Relaxed structures: Mg3H2Cl4

The outermost plane of Cl on both faces of a (100) film of Mg3H2Cl4 was replaced by F, Br or I. The film has 18 atoms in its cell. They relaxed, at the in-plane lattice that an earlier step gave it.

A (100) film of Mg3H2Cl4, about 7 Å thick (on the ordered crystal's own axes), relaxed in PBEsol (Quantum ESPRESSO):
18
Lattice="7.2878 0 0 0 7.2566 0 0 0 20.0188" pbc="T T F"
Cl 1.899 0 6.242
Cl 5.389 0 6.242
Mg 0 0 7.737
Mg 3.644 0 7.786
H 0 1.947 7.97
H 0 5.31 7.97
Mg 0 3.628 8.637
Cl 1.973 0 9.59
Cl 5.315 0 9.59
Cl 1.671 3.628 10.429
Cl 5.617 3.628 10.429
Mg 3.644 0 11.382
H 3.644 1.682 12.049
H 3.644 5.575 12.049
Mg 0 3.628 12.232
Mg 3.644 3.628 12.282
Cl 1.745 3.628 13.776
Cl 5.543 3.628 13.776

A (100) film of Mg3H2Cl4, about 7 Å thick (on the ordered crystal's own axes), with F for the outermost Cl, relaxed in PBEsol (Quantum ESPRESSO):
18
Lattice="7.2878 0 0 0 7.2566 0 0 0 20.5316" pbc="T T F"
F 1.996 0 7.405
F 5.292 0 7.405
Mg 0 0 7.89
H 0 1.935 7.869
H 0 5.321 7.869
Mg 3.644 0 8.396
Mg 0 3.628 8.615
Cl 1.94 0 10.248
Cl 5.348 0 10.248
Cl 1.704 3.628 10.284
Cl 5.584 3.628 10.284
Mg 3.644 0 11.917
Mg 0 3.628 12.136
Mg 3.644 3.628 12.642
H 3.644 1.693 12.662
H 3.644 5.564 12.662
F 1.648 3.628 13.126
F 5.64 3.628 13.126

A (100) film of Mg3H2Cl4, about 7 Å thick (on the ordered crystal's own axes), with Br for the outermost Cl, relaxed in PBEsol (Quantum ESPRESSO):
18
Lattice="7.2878 0 0 0 7.2566 0 0 0 20.5316" pbc="T T F"
Br 1.855 0 6.275
Br 5.433 0 6.275
Mg 0 0 8.031
Mg 3.644 0 7.979
H 0 1.949 8.269
H 0 5.308 8.269
Mg 0 3.628 8.923
Cl 1.984 0 9.793
Cl 5.304 0 9.793
Cl 1.66 3.628 10.739
Cl 5.628 3.628 10.739
Mg 3.644 0 11.609
H 3.644 1.68 12.262
H 3.644 5.577 12.262
Mg 3.644 3.628 12.501
Mg 0 3.628 12.552
Br 1.789 3.628 14.256
Br 5.499 3.628 14.256

A (100) film of Mg3H2Cl4, about 7 Å thick (on the ordered crystal's own axes), with I for the outermost Cl, relaxed in PBEsol (Quantum ESPRESSO):
18
Lattice="7.2878 0 0 0 7.2566 0 0 0 20.5316" pbc="T T F"
I 1.819 0 5.996
I 5.468 0 5.996
Mg 3.644 0 7.945
Mg 0 0 8.065
H 0 1.947 8.3
H 0 5.309 8.3
Mg 0 3.628 8.938
Cl 1.99 0 9.761
Cl 5.298 0 9.761
Cl 1.654 3.628 10.771
Cl 5.634 3.628 10.771
Mg 3.644 0 11.594
H 3.644 1.681 12.232
H 3.644 5.576 12.232
Mg 3.644 3.628 12.466
Mg 0 3.628 12.587
I 1.825 3.628 14.536
I 5.463 3.628 14.536
